Relaxed crystal structures

CaSO4 (P6222), relaxed in r2SCAN+rVV10:
{"group": "P6_222", "cell": {"a": 6.958, "c": 6.256}, "sites": [["Ca", "3c", 0.5, 0, 0], ["S", "3d", 0.5, 0, 0.5], ["O", "12k", 0.4466, 0.1366, 0.3579]]}

CaSb2O4 (P42/mbc), relaxed in r2SCAN+rVV10:
{"group": "P4_2/mbc", "cell": {"a": 9.087, "c": 6.197}, "sites": [["Ca", "4d", 0, 0.5, 0.25], ["Sb", "8h", 0.1832, 0.174, 0], ["O", "8g", 0.6825, 0.1825, 0.25], ["O", "8h", 0.1077, 0.6483, 0]]}

WMoO6 (P-6), relaxed in r2SCAN+rVV10:
{"group": "P-6", "cell": {"a": 10.595, "c": 3.703}, "sites": [["W", "3j", 0.3565, 0.4655, 0], ["O", "3j", 0.5812, 0.5023, 0], ["O", "3j", 0.2721, 0.2812, 0], ["O", "3j", 0.2111, 0.4997, 0], ["Mo", "3k", 0.6525, 0.5432, 0.5], ["O", "3k", 0.4227, 0.5036, 0.5], ["O", "3k", 0.7396, 0.7248, 0.5], ["O", "3k", 0.7891, 0.5008, 0.5]]}

WMoO6 (P-6), relaxed in r2SCAN:
{"group": "P-6", "cell": {"a": 10.727, "c": 3.707}, "sites": [["W", "3j", 0.3581, 0.4682, 0], ["O", "3j", 0.5804, 0.5023, 0], ["O", "3j", 0.2745, 0.2863, 0], ["O", "3j", 0.214, 0.5013, 0], ["Mo", "3k", 0.6513, 0.5413, 0.5], ["O", "3k", 0.4241, 0.5047, 0.5], ["O", "3k", 0.7381, 0.7205, 0.5], ["O", "3k", 0.7863, 0.4995, 0.5]]}

K2W4O13 (P-3), relaxed in r2SCAN+rVV10:
{"group": "P-3", "cell": {"a": 15.574, "c": 3.884}, "sites": [["K", "6g", 0.4937, 0.3137, 0.5307], ["W", "6g", 0.2661, 0.1804, 0.0595], ["W", "6g", 0.454, 0.0924, 0.0512], ["O", "6g", 0.1883, 0.0338, -0.0081], ["O", "6g", 0.381, 0.1579, 1.0072], ["O", "6g", 0.3521, 0.3122, 0.0041], ["O", "6g", 0.571, 0.1991, 0.0142], ["O", "3e", 0.5, 0, 0], ["O", "6g", 0.2695, 0.1739, 0.5145], ["O", "6g", 0.4446, 0.0812, 0.5134]]}

BaW2O7 (P-3), relaxed in r2SCAN+rVV10:
{"group": "P-3", "cell": {"a": 16.133, "c": 3.932}, "sites": [["Ba", "6g", 0.4666, 0.3408, 0.537], ["W", "6g", 0.2442, 0.1973, 0.0697], ["W", "6g", 0.4562, 0.1477, 0.0585], ["O", "6g", 0.1868, 0.0626, 1.0016], ["O", "6g", 0.3616, 0.2016, 0.013], ["O", "6g", 0.3328, 0.0207, 0.9985], ["O", "6g", 0.532, 0.0969, 0.0255], ["O", "6g", 0.5394, 0.2717, 0.0124], ["O", "6g", 0.2473, 0.2007, 0.5177], ["O", "6g", 0.4442, 0.1444, 0.5194]]}

W2O3(PO4)2 (P42/m), relaxed in r2SCAN+rVV10:
{"group": "P4_2/m", "cell": {"a": 7.978, "c": 6.365}, "sites": [["W", "4j", 0.3309, 0.8379, 0], ["P", "4j", 0.0889, 0.2328, 0], ["O", "4j", 0.4447, 0.661, 0], ["O", "4j", 0.1599, 0.0597, 0], ["O", "4j", 0.1045, 0.7458, 0], ["O", "8k", 0.3284, 0.8503, 0.3044], ["O", "2d", 0.5, 0, 0]]}

WSiO5 (I4/m), relaxed in r2SCAN+rVV10:
{"group": "I4/m", "cell": {"a": 10.74, "c": 6.532}, "sites": [["W", "8h", 0.2447, 0.9595, 0], ["Si", "8h", 0.4803, 0.1909, 0], ["O", "8h", 0.1442, 0.11, 0], ["O", "8h", 0.3852, 0.0749, 0], ["O", "8h", 0.3701, 0.8397, 0], ["O", "16i", 0.2327, 0.9589, 0.2904]]}

Rh2WO6 (I4/m), relaxed in r2SCAN:
{"group": "I4/m", "cell": {"a": 10.285, "c": 9.111}, "sites": [["W", "8h", 0.3572, 0.1692, 0], ["Rh", "16i", 0.3474, 0.1664, 0.3317], ["O", "8h", 0.1663, 0.2088, 0], ["O", "16i", 0.154, 0.2049, 0.3374], ["O", "8h", 0.54, 0.1715, 0], ["O", "16i", 0.5427, 0.1546, 0.35]]}

W2O3(PO4)2 (Pnma), relaxed in r2SCAN+rVV10:
{"group": "Pnma", "cell": {"a": 11.003, "b": 6.316, "c": 12.014}, "sites": [["W", "4c", 1.007, 0.25, 0.238], ["W", "4c", 0.2816, 0.25, 0.0299], ["P", "4c", 0.8184, 0.25, 1.0011], ["P", "4c", 0.0405, 0.25, 0.8374], ["O", "4c", 0.9387, 0.25, 0.9284], ["O", "4c", 0.8581, 0.25, 0.1189], ["O", "4c", 0.1607, 0.25, 0.8964], ["O", "4c", 0.1073, 0.25, 0.1224], ["O", "4c", 0.1027, 0.25, 0.3485], ["O", "4c", 0.4022, 0.25, 0.9429], ["O", "4c", 0.355, 0.25, 0.1616], ["O", "8d", 0.9788, 0.5569, 0.2356], ["O", "8d", 0.253, 0.5556, 0.0353]]}
